Relaxed structures: amorphous Si69Al31 oxynitride with 12% N

A learned potential made each cell by melting and quenching, and DFT then relaxed it at 0 K.

A cell of the glass, with its volume free (Al12N8O58Si26), relaxed in r2SCAN+rVV10:
104
Lattice="11.4135 0 0 0 11.4135 0 0 0 11.4135" pbc="T T T"
Si 11.251 7.521 0.497
O 5.581 7.759 0.653
Al 5.502 3.985 0.86
O 10.233 8.679 0.861
Si 2.994 2.474 1.047
O 3.812 3.846 1.141
O 4.269 1.238 1.315
Si 8.669 8.771 1.281
Al 5.044 10.891 1.327
O 6.635 5.247 1.502
O 9.282 1.298 1.588
O 11.358 6.43 1.658
Al 6.46 6.97 1.893
O 8.253 10.144 1.944
N 8.214 7.463 2.258
Al 8.021 0.306 2.433
O 6.227 0.373 2.447
O 2.132 2.157 2.383
N 6.158 3.015 2.358
O 4.494 9.724 2.453
Si 5.257 1.699 2.671
O 8.772 3.851 2.687
Si 7.233 4.237 2.736
Al 9.59 2.369 2.997
Si 0.067 6.254 3.304
N 5.45 7.231 3.365
O 0.867 4.881 3.564
O 0.976 7.549 3.658
Si 4.734 8.751 3.735
Si 8.897 7.469 3.809
O 8.506 1.198 3.879
O 4.207 1.64 3.908
Si 2.565 1.776 3.895
O 11.045 2.542 3.851
O 9.656 8.891 4.019
O 6.974 5.085 4.092
N 10.004 6.234 4.222
O 1.859 0.365 4.275
O 3.309 8.385 4.405
Si 0.576 3.633 4.582
Si 6.26 6.453 4.588
O 2.015 2.921 4.895
O 7.621 7.455 4.946
Si 1.861 8.04 4.913
O 5.616 9.438 4.91
O 10.691 11.09 5.069
Si 9.742 9.747 5.413
Si 0.894 11.122 5.368
O 1.238 9.518 5.467
Al 8.417 0.718 5.557
Al 9.876 5.213 5.749
N 8.234 10.387 5.78
O 11.246 4.199 5.897
O 5.395 6.182 5.889
Al 6.996 9.081 5.859
N 1.54 7.217 6.345
O 7.997 2.107 6.393
O 10.332 8.739 6.521
O 8.472 4.729 6.596
O 1.152 0.253 6.842
O 5.965 3.78 6.813
Al 0.559 8.615 7.036
Si 7.562 3.476 7.105
Si 5.169 5.15 7.134
O 6.985 8.178 7.334
O 3.598 5.14 7.438
Al 2.794 6.668 7.477
O 3.952 7.965 7.725
O 10.31 11.188 8.112
O 10.597 6.315 8.223
Si 0.499 11.275 8.312
O 5.934 5.858 8.39
Si 6.785 7.191 8.532
N 1.053 9.556 8.585
O 4.954 10.423 8.563
O 7.692 3.266 8.704
Si 4.412 8.944 8.869
O 1.638 6.858 9.113
O 7.538 10.634 9.068
O 0.94 1.054 9.255
Si 0.337 5.78 9.31
O 8.145 6.707 9.281
Si 9.647 7.244 9.251
O 9.788 8.785 9.321
Al 9.255 10.48 9.315
O 5.944 1.32 9.475
O 0.679 4.277 9.535
O 5.838 8.188 9.576
Si 6.101 11.132 9.555
Si 1.721 8.552 9.763
Si 6.903 2.573 9.935
O 3.29 8.864 10.047
Al 0.745 2.517 10.173
O 10.717 6.589 10.532
O 5.978 3.627 10.688
O 9.648 11.305 10.801
O 8.012 1.966 10.939
O 10.657 2.42 11.044
Si 6.268 8.812 11.116
N 5.726 10.417 11.123
O 2.156 2.347 11.158
O 1.127 8.234 11.249
Si 9.483 1.386 11.332
O 7.871 8.649 11.262

A cell of the glass, with its volume free (Al11N7O56Si25), relaxed in r2SCAN+rVV10:
99
Lattice="10.864 0 0 0 10.864 0 0 0 10.864" pbc="T T T"
O 4.525 2.955 0.146
Si 3.977 1.454 0.287
O 5.891 5.102 0.29
N 1.724 7.264 0.359
Si 9.374 4.581 0.528
Si 10.84 7.076 0.516
O 8.457 0.137 0.702
O 2.387 1.4 0.654
Al 9.803 9.902 0.667
O 4.279 7.325 0.871
O 6.96 7.366 0.86
O 2.985 9.52 0.939
Si 4.779 4.242 1.023
O 10.335 5.704 1.247
O 0.385 0.015 1.317
O 3.376 4.997 1.303
N 9.914 8.229 1.345
O 8.373 3.689 1.388
Si 2.899 6.566 1.38
O 4.793 0.852 1.544
Si 5.611 7.601 1.687
Al 4.065 10.256 2
O 5.522 9.163 2.317
O 5.578 3.974 2.518
Al 7.445 3.543 2.798
O 2.532 6.879 2.913
Si 9.551 8.285 3.005
Al 0.952 10.548 3.004
O 5.457 6.797 3.061
O 2.82 10.706 3.208
O 7.937 8.606 3.301
O 6.94 0.197 3.376
O 10.548 9.473 3.444
Si 6.651 9.509 3.546
O 9.984 4.205 3.62
N 7.39 5.189 3.726
Si 5.709 5.32 3.68
O 9.697 6.906 3.905
N 8.077 2.444 4.123
Si 9.005 5.474 4.136
O 1.11 0.922 4.389
O 3.3 2.498 4.392
Si 2.787 0.973 4.467
Al 2.877 6.322 4.485
Si 7.73 0.887 4.64
N 4.274 5.144 4.61
Si 9.424 3.191 4.826
O 5.754 9.353 4.921
O 8.995 0.007 5.059
Si 3.905 3.676 5.438
O 3.8 0.259 5.529
O 1.765 7.1 5.525
O 9.075 4.683 5.645
O 0.793 9.694 5.633
Al 10.632 0.296 5.654
O 10.17 2.176 5.822
N 6.555 0.844 5.941
Si 5.292 10.579 5.927
O 5.367 3.204 5.951
Si 1.375 8.423 6.348
O 2.756 3.991 6.497
Si 6.372 2.312 6.859
O 2.735 8.93 7.046
O 7.883 2.969 7.108
O 6.682 5.351 7.224
O 4.904 7.415 7.238
Al 8.33 4.796 7.268
O 10.425 0.299 7.444
O 5.002 10.004 7.504
O 0.237 8.222 7.615
Al 9.419 1.867 7.668
O 9.457 6.024 7.753
Si 4.051 8.616 7.871
Si 5.508 6.091 8.033
Al 2.587 4.684 8.12
O 1.337 5.94 8.135
O 5.664 1.886 8.207
O 10.32 3.258 8.185
Si 10.794 6.654 8.327
O 4.223 5.244 8.476
Al 10.811 9.859 8.585
Al 5.465 0.329 8.891
O 8.459 1.305 9.017
O 1.931 3.524 9.246
O 6.319 6.803 9.273
O 3.638 8.476 9.415
Si 0.424 3.047 9.455
O 6.723 10.316 9.642
O 9.441 9.806 9.708
O 0.401 1.442 9.85
O 10.439 7.161 9.818
O 4.077 0.541 9.85
N 1.302 9.881 9.874
Si 8.167 0.064 9.962
O 8.368 5.435 10.383
Si 2.418 8.741 10.506
Si 6.954 6.17 10.586
O 10.494 3.715 10.68
Si 1.265 0.478 10.802

A cell of the glass, with its volume free (Al12N8O56Si25), relaxed in r2SCAN+rVV10:
101
Lattice="11.0401 0 0 0 11.0401 0 0 0 11.0401" pbc="T T T"
O 4.466 9.938 0.051
O 7.358 5.494 0.164
Si 1.793 4.586 0.433
O 6.232 0.898 0.545
Si 4.127 2.954 0.54
O 5.739 3.368 0.504
N 0.399 7.712 0.786
Al 1.9 1.438 0.916
O 3.243 4.207 1.024
O 6.752 8.904 1.138
Al 4.858 0.139 1.328
N 0.276 0.78 1.255
N 3.638 1.548 1.339
Al 6.65 4.682 1.577
O 0.832 5.156 1.623
Si 0.248 6.638 2.08
O 5.11 5.251 2.236
Al 6.899 8.129 2.605
O 9.054 11.019 2.555
Si 10.65 0.155 2.652
O 7.179 3.311 2.654
O 9.787 6.542 2.676
O 4.987 10.338 2.848
O 2.802 9.087 2.914
O 0.152 9.663 2.903
N 7.235 6.298 3.084
O 5.13 7.683 3.338
O 1.081 7.219 3.399
Si 5.58 6.037 3.523
Si 1.341 8.802 3.518
Si 4.294 9.12 3.577
Si 8.758 6.107 3.847
O 7.431 9.199 3.812
O 7.099 0.822 3.913
O 0.117 1.056 3.922
Si 6.705 2.369 3.856
Si 8.148 10.615 3.862
O 9.148 4.553 4.217
O 5.152 2.621 4.263
O 5.169 5.231 4.891
O 1.364 9.451 5.082
O 9.181 10.512 5.101
O 7.278 2.949 5.334
O 8.757 6.832 5.282
N 4.084 9.153 5.281
Si 4.798 3.723 5.42
Si 10.906 1.488 5.476
O 3.22 3.468 5.55
Si 8.733 3.7 5.5
O 2.886 0.677 5.644
O 9.611 2.392 5.627
Si 2.74 10.107 5.835
O 0.979 2.585 5.882
Al 10.516 9.852 5.951
Si 2.479 2.191 6.169
O 6.259 7.264 6.161
O 0.116 0.301 6.54
Si 5.18 8.397 6.469
Al 7.689 6.419 6.585
O 10.387 8.392 6.781
N 8.21 4.547 6.911
O 5.311 3.457 6.99
O 5.95 9.642 7.096
O 5.982 1.142 7.281
Al 6.99 2.667 7.366
O 1.664 7.178 7.392
O 2.493 9.73 7.399
O 10.506 5.807 7.495
O 4.2 7.727 7.586
Si 0.049 7.317 7.727
O 2.791 2.201 7.797
Si 2.736 8.21 7.968
O 8.472 2.013 8.059
Si 9.255 5.059 8.178
Si 5.875 10.818 8.169
Al 4.645 2.15 8.366
O 8.183 6.268 8.675
O 4.334 0.191 8.753
O 6.205 2.544 9.222
O 9.736 3.963 9.249
N 0.018 7.724 9.32
Si 9.216 2.395 9.41
O 6.742 10.391 9.429
Al 2.106 2.149 9.461
O 2.667 8.527 9.6
O 10.484 1.419 9.678
O 6.302 7.648 9.846
O 3.77 2.698 9.93
Al 3.235 10.321 9.89
N 1.803 0.447 10.208
Si 7.577 6.764 10.238
O 1.969 5.662 10.302
Al 1.46 7.305 10.36
Al 6.142 9.224 10.629
O 10.272 9.945 10.601
Si 0.08 0.268 10.668
O 8.272 2.394 10.748
Si 10.267 8.298 10.681
Si 6.677 2.177 10.755
O 8.787 7.693 10.83
O 1.371 3.053 10.883

A cell of the glass, with its volume free (Al11N7O56Si25), relaxed in r2SCAN+rVV10:
99
Lattice="10.7911 0 0 0 10.7911 0 0 0 10.7911" pbc="T T T"
Si 9.084 5.524 0.128
Si 8.653 10.438 0.123
N 1.709 4.657 0.533
O 5.266 0.293 0.588
Si 4.002 10.14 0.582
Al 6.449 1.518 0.691
Si 0.368 3.524 0.661
O 7.967 6.421 0.88
Si 4.171 7.181 0.915
O 5.346 6.124 1.218
O 1.107 8.614 1.223
O 2.589 0.015 1.305
N 9.831 4.426 1.264
O 4.465 8.71 1.292
O 0.956 2.253 1.486
O 7.952 10.292 1.591
Si 6.831 5.977 1.949
O 2.908 6.778 1.948
Si 1.946 5.34 2.082
Si 1.908 1.183 2.235
O 6.483 1.709 2.475
Si 1.414 7.808 2.519
N 7.278 4.449 2.564
Si 8.953 3.993 2.654
O 3.216 1.925 2.8
N 0.761 6.291 2.836
O 9.011 2.405 2.936
Al 7.029 0.021 2.982
O 6.841 7.079 3.137
O 2.512 4.373 3.223
O 0.924 0.448 3.275
Al 6.363 3.171 3.55
O 5.659 10.06 3.685
O 1.498 8.732 3.82
Si 3.286 3.124 3.904
O 9.76 4.556 3.972
O 9.441 7.111 3.961
O 4.8 3.54 4.169
Si 10.562 5.958 4.201
Si 7.892 7.241 4.354
Si 0.869 10.1 4.438
O 8.058 0.32 4.457
Al 8.735 1.947 4.561
O 7.712 8.725 4.893
O 10.181 9.751 4.912
Si 4.844 9.963 5.04
O 7.26 2.834 5.132
O 3.782 8.682 5.059
O 2.443 2.529 5.171
O 4.177 0.633 5.306
Si 8.668 9.897 5.449
O 7.582 6.184 5.53
O 0.546 5.952 5.586
O 1.692 10.721 5.674
O 9.875 1.827 5.783
Si 2.764 1.115 5.922
Si 4.359 8.194 6.533
O 5.445 9.465 6.523
N 5.058 6.705 6.65
Al 6.9 3.152 6.848
O 2.887 4.744 6.815
Al 1.177 4.986 6.885
Si 6.702 6.398 6.882
O 8.512 9.977 7.019
Si 9.925 2.461 7.235
O 10.726 3.817 7.25
O 6.366 4.786 7.252
Al 4.463 5.121 7.294
O 2.817 1.315 7.505
O 3.205 8.206 7.691
O 5.56 2.524 7.778
O 8.342 2.722 7.857
O 7.354 7.353 7.955
O 9.973 7.781 8.033
O 10.383 1.234 8.201
Al 8.453 8.686 8.233
O 1.251 5.91 8.546
Si 2.566 1.888 8.964
O 1.868 3.313 9.01
Si 0.174 7.098 9.04
O 4.292 4.526 9.087
Si 5.067 3.032 9.223
Si 2.911 8.292 9.254
O 1.255 8.281 9.473
Al 2.428 4.856 9.585
Al 8.213 2.89 9.706
O 1.57 0.906 9.808
Si 10.744 1.144 9.761
O 3.95 2.015 9.798
O 8.407 4.596 9.806
O 8.134 9.417 9.801
N 3.174 9.708 10.011
O 10.3 2.681 10.244
O 3.518 6.974 10.167
O 6.308 2.93 10.306
O 10.224 6.515 10.348
O 8.023 1.258 10.569
N 10.353 10.639 10.731
Al 1.32 9.83 10.763

A cell of the glass, with its volume free (Al10N8O53Si25), relaxed in r2SCAN+rVV10:
96
Lattice="10.8702 0 0 0 10.8702 0 0 0 10.8702" pbc="T T T"
O 6.91 2.958 0.088
Si 7.251 1.416 0.269
Si 4.602 6.759 0.315
Si 8.563 6.033 0.411
O 8.943 1.339 0.604
O 2.035 3.851 0.784
O 5.174 5.355 0.827
O 8.684 7.613 0.794
O 10.425 3.144 0.891
O 4.223 2.351 1.028
Al 0.53 4.666 1.01
Al 6.437 4.244 1.158
O 7.914 5.119 1.544
O 3.895 7.595 1.533
N 6.503 0.813 1.674
Si 9.662 2.199 1.966
O 10.734 8.907 1.972
O 5.854 9.204 2.039
Si 9.202 8.436 2.064
Si 5.181 1.781 2.188
O 8.377 9.788 2.327
O 0.432 5.582 2.429
Si 6.872 10.301 2.576
O 0.02 1.473 2.726
O 6.008 3.15 2.653
Si 4.779 8.234 2.707
O 8.635 2.74 3.017
Al 0.927 9.401 3.246
O 9.009 7.288 3.32
O 4.489 0.908 3.397
O 2.464 2.803 3.396
O 5.656 7.093 3.406
N 1.957 0.01 3.528
Si 1.357 1.598 3.659
Al 10.803 6.58 3.671
O 3.875 9.097 3.729
O 4.458 4.726 3.765
Al 7.276 3.344 3.935
Si 3.527 10.637 4.132
O 6.714 10.455 4.194
Si 3.328 3.764 4.423
N 7.111 5.147 4.363
Si 5.521 5.8 4.362
N 0.668 8.067 4.381
Si 8.276 6.356 4.575
O 9.78 5.622 4.875
O 2.336 4.93 4.998
O 0.961 1.934 5.18
N 6.978 2.251 5.429
Si 7.078 0.372 5.547
O 3.995 2.872 5.589
O 4.934 6.429 5.721
O 8.699 0.483 5.842
O 7.931 7.253 5.835
O 3.644 10.719 5.765
Si 0.615 8.169 6.056
N 9.741 3.055 6.289
Al 10.059 4.842 6.437
Si 8.469 2.022 6.459
Al 5.271 2.079 6.452
Si 2.022 5.411 6.496
O 0.96 6.606 6.485
O 1.727 9.202 6.533
Si 0.489 2.582 6.558
O 10.145 8.504 6.844
N 6.1 0.273 6.906
O 0.907 4.208 6.858
Si 3.135 9.757 7.03
Si 4.517 6.859 7.212
Al 8.82 7.538 7.327
O 4.091 8.448 7.284
N 3.248 5.738 7.584
O 1.291 1.772 7.66
O 9.57 5.85 7.79
O 8.071 1.834 8.025
O 5.467 2.352 8.169
O 5.738 6.519 8.196
Si 6.576 1.167 8.319
O 2.753 10.622 8.367
O 7.795 8.11 8.593
Si 1.741 0.91 8.971
O 10.158 3.364 9.12
Al 10.432 5.05 9.172
Si 2.865 5.386 9.234
Si 6.75 7.136 9.306
O 1.267 5.333 9.355
O 3.645 4.038 9.693
O 6.83 0.562 9.826
O 0.335 0.702 9.767
O 7.646 5.911 9.948
O 2.642 1.713 10.032
O 3.416 6.625 10.104
Al 10.22 2.071 10.208
O 5.796 7.667 10.514
O 10.087 5.565 10.848
Si 3.133 3.011 10.851

A cell of the glass, with its volume free (Al12N8O56Si25), relaxed in r2SCAN+rVV10:
101
Lattice="11.1327 0 0 0 11.1327 0 0 0 11.1327" pbc="T T T"
Si 0.043 2.958 0.117
Al 10.049 6.118 0.197
O 9.877 10.291 0.522
O 3.727 0.204 0.617
Si 7.022 6.582 0.558
O 10.821 4.489 0.66
O 7.084 8.183 0.762
Si 2.592 10.192 0.784
O 6.373 10.728 0.785
O 1.214 11.038 0.764
Si 5.215 0.697 0.928
N 10.505 1.877 1.237
Si 10.9 0.213 1.371
Al 8.668 2.228 1.488
O 10.046 6.395 2.004
O 6.91 5.968 2.058
O 2.891 9.335 2.056
O 8.721 3.97 2.184
Al 10.332 4.657 2.36
N 5.264 1.317 2.491
O 7.934 1.618 2.934
Al 9.487 9.506 2.916
O 7.832 9.768 2.88
O 10.63 10.789 2.855
Si 7.488 4.815 2.995
O 1.266 7.235 3.004
O 6.336 3.733 3.252
Si 6.487 2.123 3.413
Si 10.904 6.893 3.363
Al 2.513 8.387 3.433
Si 4.77 0.568 4.001
N 10.986 5.192 4.013
O 3.919 7.5 3.994
N 9.926 8.1 4.021
O 3.185 0.796 4.242
O 5.251 10.175 4.239
Al 6.882 9.665 4.259
O 8.18 5.297 4.355
O 1.677 9.382 4.594
O 3.04 5.082 4.832
N 5.865 1.597 4.933
N 1.204 2.823 4.962
Al 1.396 4.617 5.06
Al 9.609 4.676 5.135
Si 3.816 6.449 5.185
Si 2.37 1.676 5.348
O 9.338 2.86 5.415
Si 9.421 8.612 5.572
O 7.918 9.228 5.566
O 1.119 0.55 5.846
Al 10.953 2.003 5.785
O 5.318 6.125 5.828
Si 0.984 10.015 5.849
O 10.499 9.771 6.028
O 2.864 7.127 6.328
O 3.51 2.163 6.401
Al 5.246 2.364 6.469
O 0.602 5.161 6.572
O 9.45 7.354 6.601
O 6.457 3.863 6.696
Al 8.19 3.249 6.807
O 9.092 4.775 6.855
Si 6.009 5.482 7.13
O 1.743 9.49 7.181
O 10.616 1.922 7.449
Si 2.433 8.062 7.538
Si 8.962 6.219 7.64
O 7.326 6.247 7.761
Si 0.691 5.614 8.104
O 5.621 1.829 8.173
O 4.898 5.464 8.307
O 3.794 8.418 8.323
O 8.244 2.392 8.375
N 1.289 7.201 8.44
Si 9.798 1.87 8.787
N 10.214 6.13 8.826
O 3.986 10.996 8.901
O 1.512 4.494 8.955
Si 4.417 1.365 9.189
O 3.183 2.379 9.154
O 10.317 9.043 9.196
O 9.744 0.397 9.367
Si 11.072 7.624 9.385
Si 3.961 9.479 9.501
Al 6.907 2.415 9.768
O 10.446 2.913 9.814
O 6.326 4.007 9.83
Si 2.52 3.654 9.902
Si 5.163 5.081 9.887
O 7.913 9.761 9.98
O 5.386 9.149 10.139
Si 9.476 10.125 10.07
O 3.719 4.58 10.456
O 2.71 9.342 10.522
O 5.367 1.566 10.579
O 5.677 6.283 10.831
O 8.367 6.077 10.978
O 0.045 7.364 10.959
Si 6.694 9.451 11.005
O 7.91 2.06 11.11
O 1.649 2.984 11.103
